Relaxed structures from a DFT study of gaseous GeCl2(CO); name: carbonyldichlorogermanium

They can include metastable forms and fragments. An ion may have rearranged or come apart. Learned potentials proposed many of the starting structures.

The neutral form of GeCl2(CO) (1 C, 2 Cl, 1 Ge and 1 O atoms, singlet), relaxed in ωB97X-D3(BJ):
5
pbc="F F F"
Ge 0.297 -1.414 0.441
Cl -1.27 -1.434 -1.093
Cl 1.958 -0.667 -0.779
C -0.364 1.213 0.751
O -0.621 2.302 0.68

The cation of GeCl2(CO) (1 C, 2 Cl, 1 Ge and 1 O atoms, charge +1, doublet), relaxed in ωB97X-D3(BJ):
5
pbc="F F F"
Ge 0.225 -1.033 0.241
Cl -1.369 -1.552 -0.999
Cl 2.076 -0.707 -0.666
C -0.33 1.121 0.592
O -0.602 2.172 0.832

The anion of GeCl2(CO) (1 C, 2 Cl, 1 Ge and 1 O atoms, charge -1, doublet), relaxed in ωB97X-D3(BJ):
5
pbc="F F F"
Ge 0.408 -0.609 0.76
Cl 1.341 -1.443 -1.149
Cl 1.697 1.259 0.992
C -1.15 0.483 -0.404
O -2.296 0.31 -0.198

The neutral form of GeCl(CO) (1 C, 1 Cl, 1 Ge and 1 O atoms, doublet), relaxed in ωB97X-D3(BJ):
4
pbc="F F F"
Ge 0.286 1.127 0.828
Cl -1.783 1.074 0.052
C 0.63 -0.615 -0.17
O 0.867 -1.586 -0.71

The cation of GeCl(CO) (1 C, 1 Cl, 1 Ge and 1 O atoms, charge +1, singlet), relaxed in ωB97X-D3(BJ):
4
pbc="F F F"
Ge 0.05 1.341 0.929
Cl -1.866 1.181 0.133
C 0.762 -0.793 -0.265
O 1.055 -1.728 -0.797

The anion of GeCl(CO) (1 C, 1 Cl, 1 Ge and 1 O atoms, charge -1, singlet), relaxed in ωB97X-D3(BJ):
4
pbc="F F F"
Ge 0.147 0.874 1.023
Cl -2.009 0.845 0.108
C 0.713 -0.451 -0.207
O 1.15 -1.268 -0.924
